Relaxed structures from a DFT study of the reaction MoI* → Mo* + I* on Mo(110) precovered with 14.3 Si per nm²

They can include metastable forms and reference structures, such as a clean host or a free molecule. Learned potentials proposed many of the starting structures, and made any amorphous part.

A slab (Mo64Si16), relaxed in rev-vdW-DF2 with the first 32 atoms held:
80
Lattice="10.9074 0 0 -3.6358 10.2836 0 0 0 25" pbc="T T F"
Mo 0 0 6
Mo 2.727 0 6
Mo 5.454 0 6
Mo 8.181 0 6
Mo -0.909 2.571 6
Mo 1.818 2.571 6
Mo 4.545 2.571 6
Mo 7.272 2.571 6
Mo -1.818 5.142 6
Mo 0.909 5.142 6
Mo 3.636 5.142 6
Mo 6.363 5.142 6
Mo -2.727 7.713 6
Mo 0 7.713 6
Mo 2.727 7.713 6
Mo 5.454 7.713 6
Mo 0.909 1.285 8.226
Mo 3.636 1.285 8.226
Mo 6.363 1.285 8.226
Mo 9.089 1.285 8.226
Mo 0 3.856 8.226
Mo 2.727 3.856 8.226
Mo 5.454 3.856 8.226
Mo 8.181 3.856 8.226
Mo -0.909 6.427 8.226
Mo 1.818 6.427 8.226
Mo 4.545 6.427 8.226
Mo 7.272 6.427 8.226
Mo -1.818 8.998 8.226
Mo 0.909 8.998 8.226
Mo 3.636 8.998 8.226
Mo 6.363 8.998 8.226
Mo 2.719 0.017 10.424
Mo 5.446 0.001 10.419
Mo 10.901 0.008 10.419
Mo 7.256 2.579 10.436
Mo 0.006 7.701 10.421
Mo 4.535 10.277 10.427
Mo 1.799 2.575 10.455
Mo 4.538 2.584 10.48
Mo 9.978 2.584 10.457
Mo -1.807 5.146 10.478
Mo 0.916 5.136 10.467
Mo 3.647 5.136 10.463
Mo 6.373 5.146 10.487
Mo -2.717 7.695 10.467
Mo 2.744 7.702 10.453
Mo 5.468 7.706 10.454
Mo 0.857 1.259 12.647
Mo 6.319 1.255 12.609
Mo 8.139 3.842 12.646
Mo -1.82 9.023 12.612
Mo 0.89 8.997 12.562
Mo 6.384 9.021 12.598
Mo 3.608 1.277 12.7
Mo 9.03 1.276 12.651
Mo 0.018 3.84 12.749
Mo 2.71 3.838 12.664
Mo 1.864 6.424 12.706
Mo 4.606 6.423 12.673
Mo -0.842 6.452 12.665
Mo 3.629 9.01 12.668
Mo 5.437 3.851 12.771
Mo 7.321 6.436 12.844
Si 9.097 5.108 14.614
Si 4.887 0.037 14.686
Si 7.078 2.699 14.678
Si 3.69 5.127 14.705
Si 5.776 7.679 14.67
Si 1.769 2.47 14.752
Si 9.656 2.662 14.784
Si 0.717 7.626 14.79
Si -1.75 7.75 14.835
Si 1.324 0.008 14.893
Si 9.773 0.021 14.855
Si 7.294 0.26 14.872
Si 4.28 2.658 14.868
Si 1.172 4.982 14.85
Si 3.351 7.566 14.856
Si 7.488 6.38 15.841
